Relaxed point defects in Al2BiP (I-42d)

Each is one defect in a periodic cell, named by the atoms that it adds and removes. Nearby atoms may have rearranged, and its site needn't be the most stable one. Unless it was free, the lattice is the bulk crystal's, which may come from another functional.

One interstitial Cu atom (Al24Bi12CuP12, charge -1), loosely relaxed in r2SCAN+rVV10:
49
Lattice="2.9507 -8.8521 -5.8252 2.9507 8.8521 -5.8252 8.8521 -2.9507 5.8252" pbc="T T T"
Bi 5.892 -2.941 -8.547
Al 4.474 1.161 -7.265
Al 4.376 -4.78 -7.246
Al 7.45 -1.147 -7.217
P 11.766 -0.026 -5.875
Bi 8.806 2.917 -5.867
P 5.911 -5.923 -5.83
Bi 8.901 -2.966 -5.81
Bi 2.974 -2.949 -5.835
P 5.917 -0.014 -5.793
Bi 2.938 2.812 -5.796
P 5.969 5.829 -5.82
Al 4.706 -7.362 -4.363
Al 7.092 -4.42 -4.387
Al 4.669 4.437 -4.388
Al 12.965 -4.326 -4.323
Al 4.671 -1.433 -4.307
Al 10.597 -1.434 -4.333
Al 7.068 1.488 -4.331
P 5.898 -8.865 -2.947
Bi 2.93 -5.89 -2.931
Bi 8.848 -5.913 -2.925
P 5.918 -2.942 -2.934
P 11.772 -2.915 -2.87
Bi 8.874 0.072 -2.857
P 5.857 2.949 -2.895
Bi 8.862 5.854 -2.939
Bi 2.811 -0.187 -2.721
Al 10.29 -10.033 -1.502
Al 7.353 -7.669 -1.474
Al 4.445 -4.147 -1.489
Al 7.387 -1.739 -1.473
Al 4.371 1.699 -1.502
Al 10.501 1.83 -1.463
Al 10.311 -4.156 -1.447
Al 7.393 4.103 -1.448
Al 1.133 -2.129 -1.18
Bi 11.775 -11.723 -0.019
P 8.839 -2.955 -0.025
Bi 5.893 -0.002 -0.007
P 8.878 2.958 0.025
Cu 11.468 2.798 0.481
Al 10.04 -7.404 1.35
Al 7.646 -4.453 1.362
Al 4.15 -1.512 1.446
Al 7.672 1.476 1.433
Al 10.056 -1.592 1.531
P 8.863 -5.929 2.714
P 8.844 -0.019 2.876

One interstitial Cu atom (Al64Bi32CuP32, charge +1), relaxed in r2SCAN+rVV10:
129
Lattice="0 -11.8027 -11.6503 -11.8027 0 -11.6503 11.8027 0 -11.6503" pbc="T T T"
Al -1.465 -10.606 -30.585
P -0.007 -11.795 -29.112
Al -4.716 -10.319 -27.674
Al 1.202 -10.32 -27.672
Al -1.184 -7.381 -27.68
P -0.004 -8.858 -26.218
P 5.908 -8.855 -26.207
Al 4.431 -10.051 -24.764
Al -7.384 -10.039 -24.761
Al -1.481 -10.048 -24.764
Al -4.414 -7.669 -24.771
Al 1.538 -7.725 -24.812
Al -1.481 -4.122 -24.794
Bi 0.077 -5.88 -23.359
Bi -5.89 -11.792 -23.312
P -8.861 -8.862 -23.298
P 2.966 -8.862 -23.29
P 8.856 -8.86 -23.292
P -2.939 -8.837 -23.306
Al -4.127 -10.324 -21.855
Al 1.754 -10.333 -21.852
Al -1.743 -7.362 -21.867
Al 1.836 -4.433 -21.851
Al -10.046 -10.338 -21.846
Al 7.679 -10.345 -21.842
Al -7.688 -7.379 -21.844
Al 4.164 -7.378 -21.848
Al -4.299 -4.435 -21.85
Cu -1.771 -4.427 -21.819
Al -1.735 -1.475 -21.831
P -8.842 -11.798 -20.387
P -2.948 -11.794 -20.391
P 2.941 -11.793 -20.385
Bi 5.915 -8.863 -20.392
Bi -5.902 -8.849 -20.411
Bi 0.006 -8.834 -20.401
P -2.968 -5.913 -20.392
P 2.979 -5.915 -20.38
P -2.935 -0.014 -20.378
Bi 0.08 -2.971 -20.342
Al -7.357 -10.607 -18.934
Al -1.47 -10.602 -18.948
Al 4.432 -10.614 -18.937
Al -10.338 -7.091 -18.936
Al -4.471 -7.103 -18.908
Al 1.482 -7.088 -18.933
Al 7.377 -7.089 -18.937
Al -7.396 -4.718 -18.921
Al -1.473 -4.73 -18.907
Al 4.456 -4.714 -18.938
Al -4.427 -1.179 -18.928
Al 1.523 -1.132 -18.873
P -0.004 -11.789 -17.482
P 5.9 -11.801 -17.472
Bi 2.954 -8.853 -17.48
Bi 8.852 -8.851 -17.479
Bi -8.848 -8.849 -17.486
Bi -2.948 -8.847 -17.482
P -5.919 -5.892 -17.458
P 0.004 -5.918 -17.466
P 5.913 -5.902 -17.469
Bi -2.951 -2.95 -17.485
Bi 2.953 -2.967 -17.479
Al -4.711 -10.322 -16.022
Al 1.187 -10.319 -16.024
Al -7.091 -7.393 -16.014
Al -1.186 -7.392 -16.011
Al 4.716 -7.38 -16.026
Al -10.622 -4.417 -16.028
Al -4.708 -4.422 -16.017
Al 1.177 -4.423 -16.02
Al 7.099 -4.415 -16.027
Al -7.086 -1.482 -16.022
Al -1.188 -1.486 -16.018
Al 4.714 -1.476 -16.029
Bi 2.954 -11.798 -14.576
P -0.003 -8.865 -14.551
P 5.9 -8.85 -14.562
Bi -8.854 -5.89 -14.57
Bi -2.948 -5.905 -14.568
Bi 2.939 -5.91 -14.578
Bi 8.856 -5.903 -14.57
P -0.003 -2.952 -14.559
P 5.89 -2.959 -14.57
P -5.894 -2.949 -14.563
Bi -2.955 -0.002 -14.573
Bi 2.953 -0.005 -14.568
Al -1.482 -10.052 -13.099
Al -4.41 -7.67 -13.107
Al 1.477 -7.669 -13.109
Al -7.363 -4.139 -13.109
Al -1.484 -4.139 -13.108
Al 4.391 -4.132 -13.128
Al -10.303 -1.762 -13.118
Al -4.415 -1.763 -13.108
Al 1.476 -1.762 -13.111
Al 7.354 -1.752 -13.132
Bi -5.888 -5.904 -11.658
Bi -0.002 -5.903 -11.659
Bi 5.85 -5.931 -11.702
P -8.825 -2.936 -11.654
Bi -11.791 -0.017 -11.657
Bi -0.003 0.001 -11.658
P 2.94 -2.951 -11.648
P -2.948 -2.949 -11.646
P 8.846 -2.945 -11.637
Bi 5.905 -0.005 -11.643
Al -1.762 -7.371 -10.198
Al -4.13 -4.433 -10.197
Al 1.753 -4.432 -10.198
Al -7.641 -1.461 -10.196
Al -1.763 -1.467 -10.197
Al 4.113 -1.458 -10.204
Bi 0 -8.853 -8.747
P -2.947 -5.903 -8.736
P 2.942 -5.9 -8.736
Bi -5.889 -2.947 -8.745
Bi -0.002 -2.948 -8.744
Bi 5.852 -2.919 -8.706
Al -1.468 -4.713 -7.288
Al -4.425 -1.182 -7.288
Al 1.463 -1.183 -7.287
P -0.001 -5.9 -5.825
Bi -2.946 -2.947 -5.837
Bi 2.941 -2.941 -5.826
P -5.895 0.001 -5.823
Al -1.184 -1.474 -4.387
P 0.008 -2.935 -2.92
Bi -2.946 -0.006 -2.92

One interstitial Cu atom (Al64Bi32CuP32, atomic moments summing to 0.4 μB), relaxed in r2SCAN+rVV10:
129
Lattice="0 -11.8027 -11.6503 -11.8027 0 -11.6503 11.8027 0 -11.6503" pbc="T T T"
Al -1.455 -10.616 -30.575
P -5.894 -11.796 -29.093
Bi -2.947 -8.855 -29.129
P 0.001 -5.905 -29.112
Al -4.705 -10.31 -27.651
Al 1.196 -10.329 -27.664
Al -1.189 -7.387 -27.665
P 0.004 -8.858 -26.207
P 5.904 -8.866 -26.198
P -5.894 -8.843 -26.193
Bi 2.949 -5.91 -26.21
P -0.005 -2.957 -26.196
Al 4.392 -10.034 -24.771
Al -4.386 -7.676 -24.762
Al 1.478 -7.67 -24.751
Al -1.485 -4.15 -24.751
Al -7.376 -10.034 -24.747
Al -1.469 -10.042 -24.747
Bi -5.897 -11.801 -23.297
Bi 0.013 -11.799 -23.292
Bi 5.894 -11.774 -23.289
P -8.853 -8.856 -23.286
P -2.933 -8.854 -23.281
P 2.941 -8.858 -23.285
P 8.861 -8.855 -23.29
Bi -5.882 -5.939 -23.274
Bi -0.005 -5.911 -23.298
P -2.952 -2.979 -23.271
P 2.95 -2.957 -23.285
Al -1.759 -1.484 -21.852
Al -10.04 -10.342 -21.847
Al -4.13 -10.336 -21.841
Al 1.766 -10.335 -21.823
Al 7.686 -10.327 -21.834
Al -7.678 -7.387 -21.825
Al -1.749 -7.379 -21.823
Al 4.141 -7.375 -21.845
Al -4.103 -4.474 -21.785
Al 1.761 -4.443 -21.841
P -2.941 -11.799 -20.376
Bi 0.009 -8.856 -20.366
Bi 5.9 -8.866 -20.396
Bi -5.891 -8.847 -20.39
P 2.951 -5.912 -20.38
P 8.86 -5.906 -20.381
Bi -0.006 -2.96 -20.393
P -2.928 -0.001 -20.385
P 2.951 -0.003 -20.381
P 2.946 -11.787 -20.333
P -2.922 -5.928 -20.326
Bi -5.896 -2.956 -20.232
Al -7.367 -10.607 -18.943
Al -1.465 -10.617 -18.914
Al 4.438 -10.597 -18.897
Al -10.341 -7.1 -18.923
Al -4.425 -7.112 -18.896
Al 1.478 -7.091 -18.912
Al 7.373 -7.106 -18.945
Al -7.417 -4.768 -18.882
Al -1.443 -4.716 -18.896
Al 4.435 -4.719 -18.936
Al 1.461 -1.194 -18.94
Al -4.376 -1.139 -18.881
P -5.891 -11.785 -17.49
Bi -8.849 -8.857 -17.476
P 5.898 -5.928 -17.489
Bi -2.94 -2.955 -17.451
Bi 2.931 -2.966 -17.497
Bi -8.852 -2.949 -17.453
P 0.007 -0.006 -17.463
Bi -2.944 -8.868 -17.443
Bi 2.958 -8.838 -17.442
P -5.898 -5.913 -17.445
P 0.024 -5.902 -17.435
Al 7.101 -4.431 -16.092
Al 4.709 -1.479 -16.094
Al -4.704 -10.347 -15.994
Al 1.187 -10.319 -16.005
Al -7.088 -7.399 -16.004
Al -1.175 -7.388 -16.003
Al 4.712 -7.358 -15.985
Al -10.62 -4.424 -16.006
Al -4.711 -4.424 -15.997
Al 1.222 -4.434 -15.978
Al -7.082 -1.482 -15.996
Al -1.171 -1.484 -16.002
P 5.906 -2.953 -14.692
Bi -2.943 -5.906 -14.552
Bi 8.842 -5.893 -14.581
Bi -8.852 0.001 -14.551
Bi -2.94 0.001 -14.556
Bi 2.965 -0.022 -14.579
P 0.008 -8.852 -14.54
Bi 3.01 -5.852 -14.481
P -5.896 -2.953 -14.537
P 0.014 -2.953 -14.542
Bi 8.817 -0.041 -14.502
Al -1.485 -10.046 -13.111
Al -4.418 -7.675 -13.1
Al 1.501 -7.658 -13.109
Al -7.385 -4.147 -13.098
Al -1.47 -4.137 -13.094
Al 4.541 -4.024 -13.065
Al 7.294 -1.864 -13.1
Al -10.323 -1.772 -13.098
Al -4.409 -1.761 -13.094
Al 1.489 -1.76 -13.093
Bi 11.8 -0.004 -11.653
Bi -5.896 -5.907 -11.65
Bi 0.011 -5.904 -11.649
P -2.941 -2.95 -11.632
P 2.951 -2.929 -11.616
Cu 5.953 -2.939 -11.264
Al -1.756 -7.372 -10.196
Al -4.133 -4.437 -10.191
Al 1.765 -4.425 -10.195
Al -7.661 -1.471 -10.191
Al -1.752 -1.466 -10.186
Al 4.124 -1.446 -10.144
Bi 0.002 -8.858 -8.744
P 2.935 -5.909 -8.729
Bi -5.898 -2.954 -8.741
Bi 0.013 -2.948 -8.737
Al -1.454 -4.717 -7.288
Al -4.426 -1.19 -7.286
Al 1.459 -1.189 -7.253
Bi -2.923 -2.944 -5.846
P -0.008 -0.003 -5.791
Al -1.204 -1.475 -4.339
